Relaxed surfaces of NbAlZn2 (P4/mmm)

Miller indices refer to the conventional cell with roughly a = 3.9 Å, c = 4.0 Å. A slab's termination, or an adsorbate's site, needn't be the most stable one. Unless it was free, the lattice is the bulk crystal's, which may come from another functional.

A (111) slab with OH added as an adsorbate (Al4HNb4OZn8), relaxed in RPBE with the first 8 atoms held:
18
Lattice="5.5857 0 0 2.7929 4.9113 0 0 0 21.672" pbc="T T F"
Zn 1.378 0.839 5.961
Zn 4.208 0.839 5.961
Al 2.793 3.347 5.976
Nb 5.586 3.305 6.297
Nb 2.793 1.714 8.439
Al 5.586 1.695 8.437
Zn 4.168 4.186 8.431
Zn 7.003 4.186 8.431
Al 2.784 0.157 10.7
Zn 4.198 2.609 10.705
Nb 5.562 0.13 10.772
Zn 7.019 2.582 10.753
Nb 5.686 3.542 12.92
Zn 1.449 0.966 13.048
Zn 4.18 1.227 13.05
Al 2.959 3.527 13.257
O 7.183 3.67 14.574
H 7.169 2.948 15.225

A (111) slab with OH added as an adsorbate (Al4HNb4OZn8), relaxed in RPBE with the first 8 atoms held:
18
Lattice="5.5857 0 0 2.7929 4.9113 0 0 0 21.672" pbc="T T F"
Zn 1.378 0.839 5.961
Zn 4.208 0.839 5.961
Al 2.793 3.347 5.976
Nb 5.586 3.305 6.297
Nb 2.793 1.714 8.439
Al 5.586 1.695 8.437
Zn 4.168 4.186 8.431
Zn 7.003 4.186 8.431
Al 2.791 0.13 10.697
Nb 5.583 0.139 10.737
Zn 6.994 2.599 10.742
Zn 4.178 2.6 10.754
Zn 1.435 1.014 13.038
Zn 4.135 1.008 13.04
Al 2.776 3.413 13.061
Nb 5.567 3.454 13.184
O 5.547 3.401 15.133
H 4.794 3.324 15.736
